Relaxed structures: C2/m TaSb2(001) on Fm-3m TiC(100)

6 cells of TaSb2(001) on 12 of TiC(100), with [010] along [01-5]; the film is strained by +2.6% and −3.0% in the plane and +0.2% along its normal. The learned potential PET-MAD placed the film on the substrate, for up to three pairs of terminations. DFT then relaxed up to 6 Å on each side of the interface, with the rest of the substrate held and the rest of the film rigid, and the same atoms of each slab alone.

The interface (72 C, 48 Sb, 24 Ta and 72 Ti atoms), relaxed in r2SCAN+rVV10:
216
Lattice="6.1178 9.1767 0 -6.1178 9.1767 0 0 0 40.32" pbc="T T F"
C -0.001 0 7.391
C -0.001 3.059 7.391
C -3.06 6.118 7.391
C -0.001 6.118 7.391
C 3.058 6.118 7.391
C -3.06 9.177 7.391
C -0.001 9.177 7.391
C 3.058 9.177 7.391
C -3.06 12.236 7.391
C -0.001 12.236 7.391
C 3.058 12.236 7.391
C -0.001 15.295 7.391
Ti -1.531 4.589 7.491
Ti 1.528 4.589 7.491
Ti -4.59 7.648 7.491
Ti -1.531 7.648 7.491
Ti 1.528 7.648 7.491
Ti 4.587 7.648 7.491
Ti -4.59 10.707 7.491
Ti -1.531 10.707 7.491
Ti 1.528 10.707 7.491
Ti 4.587 10.707 7.491
Ti -1.531 13.766 7.491
Ti 1.528 13.766 7.491
Ti -0.001 0.002 9.58
Ti -0.001 3.061 9.58
C -1.531 4.588 9.564
C 1.528 4.588 9.564
Ti -3.06 6.12 9.58
Ti -0.001 6.12 9.58
Ti 3.058 6.12 9.58
C -4.59 7.647 9.564
C -1.531 7.647 9.564
C 1.528 7.647 9.564
C 4.587 7.647 9.564
Ti -3.06 9.178 9.58
Ti -0.001 9.178 9.58
Ti 3.058 9.178 9.58
C -4.59 10.706 9.564
C -1.531 10.706 9.564
C 1.528 10.706 9.564
C 4.587 10.706 9.564
Ti -3.06 12.237 9.58
Ti -0.001 12.237 9.58
Ti 3.058 12.237 9.58
C -1.531 13.764 9.564
C 1.528 13.764 9.564
Ti -0.001 15.296 9.58
C 0 -0.001 11.717
C 0 3.058 11.717
Ti -1.531 4.591 11.725
Ti 1.528 4.591 11.725
C -3.059 6.117 11.717
C 0 6.117 11.717
C 3.059 6.117 11.717
Ti -4.589 7.649 11.725
Ti -1.53 7.649 11.725
Ti 1.528 7.65 11.725
Ti 4.587 7.65 11.725
C -3.059 9.176 11.717
C 0 9.176 11.717
C 3.058 9.176 11.717
Ti -4.589 10.708 11.725
Ti -1.53 10.708 11.725
Ti 1.528 10.708 11.725
Ti 4.587 10.708 11.725
C -3.059 12.235 11.717
C 0 12.235 11.717
C 3.058 12.235 11.717
Ti -1.531 13.767 11.725
Ti 1.528 13.767 11.725
C 0 15.294 11.717
Ti 0 3.063 13.886
C -1.521 4.59 13.899
C 1.522 4.591 13.902
Ti -3.049 6.113 13.869
Ti 0.006 6.111 13.881
Ti 3.042 6.125 13.862
C -4.593 7.642 13.878
C 1.529 7.649 13.896
C 4.58 7.644 13.884
C -1.525 7.652 13.903
Ti -3.058 9.184 13.869
Ti 0.006 9.182 13.865
Ti 3.059 9.18 13.88
Ti 6.112 9.176 13.869
C -4.59 10.704 13.891
C -1.529 10.709 13.879
C 1.535 10.713 13.89
C 4.591 10.709 13.9
Ti -3.079 12.225 13.865
Ti 0.011 12.227 13.862
Ti 3.067 12.238 13.873
C -1.535 13.764 13.894
C 1.539 13.765 13.888
Ti 0.003 15.303 13.853
Ti -1.544 13.767 15.908
Ti -1.517 4.613 16.043
Ti 1.534 4.567 16.045
C -3.043 6.126 16.025
Ti -4.576 7.645 15.975
Ti 4.568 7.622 16.006
Ti -1.513 7.656 15.992
Ti 1.52 7.664 16.017
C 0.013 9.2 16.034
C 6.103 9.155 16.027
Ti -4.607 10.687 16.025
Ti -1.527 10.719 15.997
Ti 1.557 10.735 16.019
Ti 4.591 10.704 16.019
C -3.058 12.239 16.047
Ti 1.53 13.748 15.991
C -0.017 15.266 16.039
C 0.004 3.062 16.101
C -0.008 6.123 16.102
C 3.05 6.108 16.057
C -3.049 9.164 16.065
C 3.059 9.182 16.077
C 3.079 12.246 16.062
C -0.004 12.262 16.058
Ti -0.026 18.26 18.048
Ti -3.115 6.16 18.067
Ti 2.979 6.159 18.108
C -4.595 7.614 18.121
Ti -3.048 9.177 18.145
Ti 0.051 9.286 18.053
Ti -3.083 12.102 18.093
Ti -0.009 12.262 18.139
Ti 3.118 12.257 18.122
Ti 0.054 15.276 18.083
Ti 0.011 3.029 18.186
Ti 0.025 6.138 18.192
C 1.497 7.654 18.239
Ti 3.06 9.185 18.173
C -1.513 10.748 18.152
C 4.566 7.593 18.295
C -4.63 10.637 18.26
C 4.637 10.661 18.26
C 1.542 10.783 18.289
C 1.56 13.775 18.287
C -1.548 4.635 18.384
C 1.593 4.569 18.378
C -1.495 7.711 18.526
C -1.637 13.839 18.988
Ta -1.486 16.024 20.314
Ta 2.692 4.27 20.353
Ta -2.29 5.255 20.408
Ta -0.588 8.249 20.405
Ta -5.313 10.281 20.355
Ta 1.618 11.361 20.396
Sb -4.729 7.212 20.552
Sb -1.632 2.536 20.885
Sb -2.622 10.289 20.941
Sb 2.399 8.661 20.978
Sb -0.558 13.243 20.964
Sb 0.402 5.681 21.085
Sb 5.226 8.876 22.403
Sb 2.123 13.429 22.501
Sb 1.142 2.797 22.567
Sb 3.198 5.85 22.646
Sb -2.029 7.301 22.603
Sb 0.084 10.347 22.557
Ta -1.24 4.517 23.078
Ta 0.836 7.614 23.109
Ta -4.27 9.116 23.051
Ta 2.89 10.649 23.073
Ta -2.207 12.203 23.066
Ta -0.15 15.242 23.057
Sb -1.485 2.505 25.063
Sb 0.554 5.564 25.063
Sb -4.544 7.093 25.063
Sb 2.594 8.623 25.063
Sb -2.504 10.152 25.063
Sb -0.465 13.211 25.063
Sb -2.408 5.413 25.57
Sb -0.368 8.472 25.57
Sb -5.466 10.001 25.57
Sb 1.671 11.531 25.57
Sb -3.427 13.06 25.57
Sb -1.388 16.119 25.57
Ta -0.654 6.434 27.551
Ta 1.385 9.493 27.551
Ta -3.713 11.022 27.551
Ta 3.425 12.552 27.551
Ta -1.673 14.081 27.551
Ta 0.366 17.14 27.551
Sb 0.093 3.576 28.125
Sb 2.132 6.635 28.125
Sb -2.966 8.165 28.125
Sb 4.171 9.694 28.125
Sb -0.927 11.224 28.125
Sb 1.112 14.283 28.125
Sb -2.231 5.294 29.752
Sb -0.192 8.353 29.752
Sb -5.29 9.883 29.752
Sb 1.848 11.412 29.752
Sb -3.251 12.941 29.752
Sb -1.211 16 29.752
Ta -1.48 2.467 30.272
Ta 0.56 5.526 30.272
Ta -4.538 7.056 30.272
Ta 2.599 8.585 30.272
Ta -2.499 10.114 30.272
Ta -0.46 13.173 30.272
Sb 0.345 3.46 32.287
Sb 2.385 6.519 32.287
Sb -2.714 8.049 32.287
Sb 4.424 9.578 32.287
Sb -0.674 11.107 32.287
Sb 1.365 14.166 32.287
Sb -0.409 6.202 32.956
Sb 1.63 9.261 32.956
Sb -3.468 10.79 32.956
Sb 3.67 12.32 32.956
Sb -1.428 13.849 32.956
Sb 0.611 16.908 32.956

The strained slab of C2/m TaSb2(001) alone (48 Sb and 24 Ta atoms), relaxed in r2SCAN+rVV10:
72
Lattice="6.1178 9.1767 0 -6.1178 9.1767 0 0 0 25.6" pbc="T T F"
Sb -1.534 2.555 6.567
Sb 0.506 5.614 6.567
Sb -4.592 7.144 6.568
Sb 2.545 8.673 6.568
Sb -2.553 10.203 6.568
Sb -0.514 13.262 6.567
Ta -2.246 5.306 6.678
Ta -0.207 8.365 6.678
Ta -5.306 9.894 6.678
Ta 1.832 11.424 6.678
Ta -3.266 12.953 6.678
Ta -1.227 16.012 6.678
Sb 1.108 2.749 8.582
Sb 3.147 5.808 8.582
Sb -1.951 7.337 8.582
Sb 5.187 8.867 8.582
Sb 0.088 10.396 8.582
Sb 2.128 13.455 8.582
Ta -1.171 4.543 9.017
Ta 0.869 7.602 9.017
Ta -4.23 9.131 9.017
Ta 2.908 10.66 9.017
Ta -2.191 12.19 9.017
Ta -0.151 15.249 9.017
Sb -1.452 2.498 11.061
Sb 0.587 5.557 11.061
Sb -4.511 7.086 11.061
Sb 2.626 8.616 11.061
Sb -2.472 10.145 11.061
Sb -0.433 13.204 11.061
Sb -2.375 5.406 11.568
Sb -0.336 8.465 11.568
Sb -5.434 9.995 11.568
Sb 1.704 11.524 11.568
Sb -3.395 13.053 11.568
Sb -1.355 16.112 11.568
Ta -0.621 6.427 13.549
Ta 1.418 9.486 13.549
Ta -3.68 11.015 13.549
Ta 3.458 12.545 13.549
Ta -1.641 14.074 13.549
Ta 0.399 17.133 13.549
Sb 0.125 3.569 14.123
Sb 2.165 6.628 14.123
Sb -2.934 8.158 14.123
Sb 4.204 9.687 14.123
Sb -0.894 11.217 14.123
Sb 1.145 14.276 14.123
Sb -2.198 5.287 15.75
Sb -0.159 8.346 15.75
Sb -5.257 9.876 15.75
Sb 1.88 11.405 15.75
Sb -3.218 12.934 15.75
Sb -1.179 15.993 15.75
Ta -1.447 2.46 16.27
Ta 0.593 5.519 16.27
Ta -4.506 7.049 16.27
Ta 2.632 8.578 16.27
Ta -2.466 10.108 16.27
Ta -0.427 13.166 16.27
Sb 0.378 3.453 18.285
Sb 2.417 6.512 18.285
Sb -2.681 8.042 18.285
Sb 4.457 9.571 18.285
Sb -0.642 11.101 18.285
Sb 1.398 14.159 18.285
Sb -0.376 6.195 18.954
Sb 1.663 9.254 18.954
Sb -3.435 10.783 18.954
Sb 3.702 12.313 18.954
Sb -1.396 13.842 18.954
Sb 0.643 16.901 18.954

The interface (72 C, 48 Sb, 24 Ta and 72 Ti atoms), relaxed in r2SCAN+rVV10:
216
Lattice="6.1178 9.1767 0 -6.1178 9.1767 0 0 0 40.32" pbc="T T F"
C -0.001 0 6.789
C -0.001 3.059 6.789
C -3.06 6.118 6.789
C -0.001 6.118 6.789
C 3.058 6.118 6.789
C -3.06 9.177 6.789
C -0.001 9.177 6.789
C 3.058 9.177 6.789
C -3.06 12.236 6.789
C -0.001 12.236 6.789
C 3.058 12.236 6.789
C -0.001 15.295 6.789
Ti -1.531 4.589 6.889
Ti 1.528 4.589 6.889
Ti -4.59 7.648 6.889
Ti -1.531 7.648 6.889
Ti 1.528 7.648 6.889
Ti 4.587 7.648 6.889
Ti -4.59 10.707 6.889
Ti -1.531 10.707 6.889
Ti 1.528 10.707 6.889
Ti 4.587 10.707 6.889
Ti -1.531 13.766 6.889
Ti 1.528 13.766 6.889
Ti -0.001 0.002 8.979
Ti -0.001 3.061 8.979
C -1.531 4.588 8.962
C 1.528 4.588 8.962
Ti -3.06 6.12 8.979
Ti -0.001 6.12 8.979
Ti 3.058 6.12 8.979
C -4.59 7.647 8.962
C -1.531 7.647 8.962
C 1.528 7.647 8.962
C 4.587 7.647 8.962
Ti -3.06 9.178 8.979
Ti -0.001 9.178 8.979
Ti 3.058 9.178 8.979
C -4.59 10.706 8.962
C -1.531 10.706 8.962
C 1.528 10.706 8.962
C 4.587 10.706 8.962
Ti -3.06 12.237 8.979
Ti -0.001 12.237 8.979
Ti 3.058 12.237 8.979
C -1.531 13.764 8.962
C 1.528 13.764 8.962
Ti -0.001 15.296 8.979
C 0 -0.001 11.115
C 0 3.058 11.115
Ti -1.531 4.591 11.123
Ti 1.528 4.591 11.123
C -3.059 6.117 11.115
C 0 6.117 11.115
C 3.059 6.117 11.115
Ti -4.589 7.649 11.123
Ti -1.53 7.649 11.123
Ti 1.528 7.65 11.123
Ti 4.587 7.65 11.123
C -3.059 9.176 11.115
C 0 9.176 11.115
C 3.058 9.176 11.115
Ti -4.589 10.708 11.123
Ti -1.53 10.708 11.123
Ti 1.528 10.708 11.123
Ti 4.587 10.708 11.123
C -3.059 12.235 11.115
C 0 12.235 11.115
C 3.058 12.235 11.115
Ti -1.531 13.767 11.123
Ti 1.528 13.767 11.123
C 0 15.294 11.115
Ti -0.008 3.06 13.27
C -1.533 4.59 13.289
C 1.521 4.589 13.291
Ti -3.056 6.116 13.268
Ti -0.004 6.119 13.273
Ti 3.051 6.12 13.268
C -1.527 7.649 13.291
C 1.528 7.65 13.29
C 4.581 7.647 13.296
C -4.593 7.652 13.278
Ti -3.063 9.177 13.262
Ti 0.003 9.178 13.27
Ti 3.055 9.176 13.275
Ti 6.112 9.175 13.271
C -4.597 10.706 13.28
C -1.529 10.712 13.278
C 1.531 10.708 13.301
C 4.58 10.707 13.305
Ti -3.063 12.24 13.269
Ti -0.002 12.238 13.27
Ti 3.059 12.238 13.277
C -1.531 13.766 13.278
C 1.534 13.768 13.296
Ti -0.003 15.296 13.269
Ti -1.523 4.594 15.422
Ti 1.511 4.581 15.408
Ti -4.587 7.646 15.399
Ti 1.515 7.641 15.417
Ti 4.582 7.634 15.412
Ti -1.535 7.67 15.403
C -3.054 9.18 15.417
Ti -4.599 10.714 15.388
Ti -1.537 10.705 15.39
Ti 1.526 10.718 15.418
Ti 4.587 10.692 15.42
C -3.077 12.238 15.439
C 0.007 12.243 15.447
Ti -1.541 13.773 15.396
Ti 1.531 13.783 15.407
C -0.002 15.296 15.44
C -0.005 3.051 15.466
C -3.056 6.131 15.457
C -0.003 6.117 15.473
C 3.048 6.111 15.453
C -0.007 9.181 15.463
C 3.056 9.179 15.494
C 6.1 9.174 15.461
C 3.056 12.238 15.493
Ti 0.004 3.026 17.538
Ti 3.025 6.083 17.503
Ti -3.023 6.158 17.512
Ti 3.029 9.123 17.545
Ti -6.071 9.156 17.517
Ti -3.11 9.232 17.48
Ti -0.01 9.183 17.523
Ti -3.045 12.215 17.501
Ti -0.069 12.259 17.482
Ti 3.082 12.294 17.546
Ti 0.006 15.292 17.515
C -1.54 4.594 17.602
C 1.539 4.552 17.649
Ti -0.014 6.123 17.556
C 1.52 7.642 17.616
C -4.593 7.686 17.575
C -4.586 10.692 17.591
C -1.546 10.748 17.575
C -1.533 13.731 17.571
C 4.565 7.625 17.67
C -1.5 7.661 17.69
C 1.51 10.729 17.655
C 4.602 10.689 17.714
C 1.548 13.783 17.671
Sb 0.984 4.577 19.818
Sb -1.959 8.481 19.795
Sb 1.259 10.811 19.801
Sb 1.621 14.554 19.808
Sb -1.607 15.917 19.809
Sb 4.692 10.469 19.915
Ta 0.673 2.195 21.618
Ta 2.836 5.258 21.762
Ta -2.416 6.596 21.764
Ta -0.269 9.69 21.786
Ta 1.698 12.725 21.838
Ta 4.805 8.342 21.929
Sb -2.618 11.557 22.09
Sb -1.623 3.909 22.229
Sb 0.448 6.95 22.238
Sb -4.657 8.537 22.163
Sb -0.547 14.552 22.397
Sb 2.503 9.948 22.485
Sb 1.159 4.066 23.809
Sb -1.927 8.614 23.858
Sb 5.298 10.293 23.922
Sb 0.087 11.657 23.925
Sb 2.174 14.766 23.925
Sb 3.19 7.105 23.951
Ta -1.143 5.848 24.416
Ta -4.178 10.455 24.383
Ta 2.934 12.014 24.45
Ta -2.216 13.441 24.417
Ta -0.113 16.609 24.41
Ta 0.835 8.849 24.468
Sb -1.434 3.801 26.43
Sb 0.606 6.859 26.43
Sb -4.493 8.389 26.43
Sb 2.645 9.918 26.43
Sb -2.453 11.448 26.43
Sb -0.414 14.507 26.43
Sb 0.703 2.12 26.937
Sb 2.742 5.179 26.937
Sb -2.356 6.709 26.937
Sb 4.781 8.238 26.937
Sb -0.317 9.768 26.937
Sb 1.722 12.827 26.937
Ta -2.637 4.67 28.931
Ta -0.598 7.729 28.931
Ta -5.696 9.258 28.931
Ta 1.442 10.787 28.931
Ta -3.656 12.317 28.931
Ta -1.617 15.376 28.931
Sb 0.175 4.905 29.393
Sb 2.214 7.964 29.393
Sb -2.884 9.493 29.393
Sb 4.253 11.023 29.393
Sb -0.845 12.552 29.393
Sb 1.194 15.611 29.393
Sb 0.821 2.036 31.181
Sb 2.86 5.095 31.181
Sb -2.238 6.624 31.181
Sb 4.899 8.153 31.181
Sb -0.199 9.683 31.181
Sb 1.84 12.742 31.181
Ta -1.413 3.783 31.48
Ta 0.626 6.842 31.48
Ta -4.472 8.371 31.48
Ta 2.665 9.9 31.48
Ta -2.433 11.43 31.48
Ta -0.394 14.489 31.48
Sb -0.665 5.469 33.53
Sb 1.374 8.528 33.53
Sb -3.724 10.058 33.53
Sb 3.414 11.587 33.53
Sb -1.685 13.117 33.53
Sb 0.355 16.175 33.53

The strained slab of C2/m TaSb2(001) alone (48 Sb and 24 Ta atoms), relaxed in r2SCAN+rVV10:
72
Lattice="6.1178 9.1767 0 -6.1178 9.1767 0 0 0 26.88" pbc="T T F"
Sb 1.959 3.299 6.617
Sb 4.201 6.565 6.61
Sb -1.1 7.887 6.617
Sb 1.141 11.154 6.61
Sb 4.784 10.401 6.699
Sb 1.725 14.989 6.699
Ta 0.571 2.03 8.588
Ta 2.751 5.161 8.57
Ta -2.488 6.619 8.588
Ta 4.788 8.37 8.589
Ta -0.308 9.749 8.57
Ta 1.73 12.958 8.589
Sb 0.466 6.896 8.916
Sb -2.593 11.485 8.916
Sb -1.622 3.895 9.023
Sb -4.681 8.483 9.024
Sb 2.504 10.022 8.998
Sb -0.555 14.611 8.998
Sb 1.101 4.036 10.655
Sb 3.155 7.138 10.657
Sb -1.958 8.625 10.655
Sb 0.096 11.726 10.657
Sb 5.201 10.178 10.786
Sb 2.142 14.767 10.786
Ta 0.808 8.911 11.117
Ta -2.251 13.499 11.117
Ta -1.182 5.846 11.166
Ta -4.241 10.434 11.166
Ta 2.898 11.989 11.187
Ta -0.161 16.577 11.187
Sb -1.469 3.801 13.174
Sb 0.57 6.86 13.174
Sb -4.528 8.39 13.174
Sb 2.61 9.919 13.174
Sb -2.488 11.449 13.174
Sb -0.449 14.508 13.174
Sb 0.667 2.121 13.68
Sb 2.707 5.18 13.68
Sb -2.392 6.71 13.68
Sb 4.746 8.239 13.68
Sb -0.352 9.768 13.68
Sb 1.687 12.827 13.68
Ta -2.672 4.67 15.675
Ta -0.633 7.729 15.675
Ta -5.731 9.259 15.675
Ta 1.407 10.788 15.675
Ta -3.692 12.318 15.675
Ta -1.652 15.377 15.675
Sb 0.14 4.906 16.136
Sb 2.179 7.965 16.136
Sb -2.919 9.494 16.136
Sb 4.218 11.024 16.136
Sb -0.88 12.553 16.136
Sb 1.159 15.612 16.136
Sb 0.785 2.036 17.924
Sb 2.825 5.095 17.924
Sb -2.273 6.625 17.924
Sb 4.864 8.154 17.924
Sb -0.234 9.684 17.924
Sb 1.805 12.742 17.924
Ta -1.449 3.783 18.223
Ta 0.59 6.842 18.223
Ta -4.508 8.372 18.223
Ta 2.63 9.901 18.223
Ta -2.468 11.431 18.223
Ta -0.429 14.49 18.223
Sb -0.7 5.47 20.273
Sb 1.339 8.529 20.273
Sb -3.759 10.058 20.273
Sb 3.378 11.588 20.273
Sb -1.72 13.117 20.273
Sb 0.319 16.176 20.273
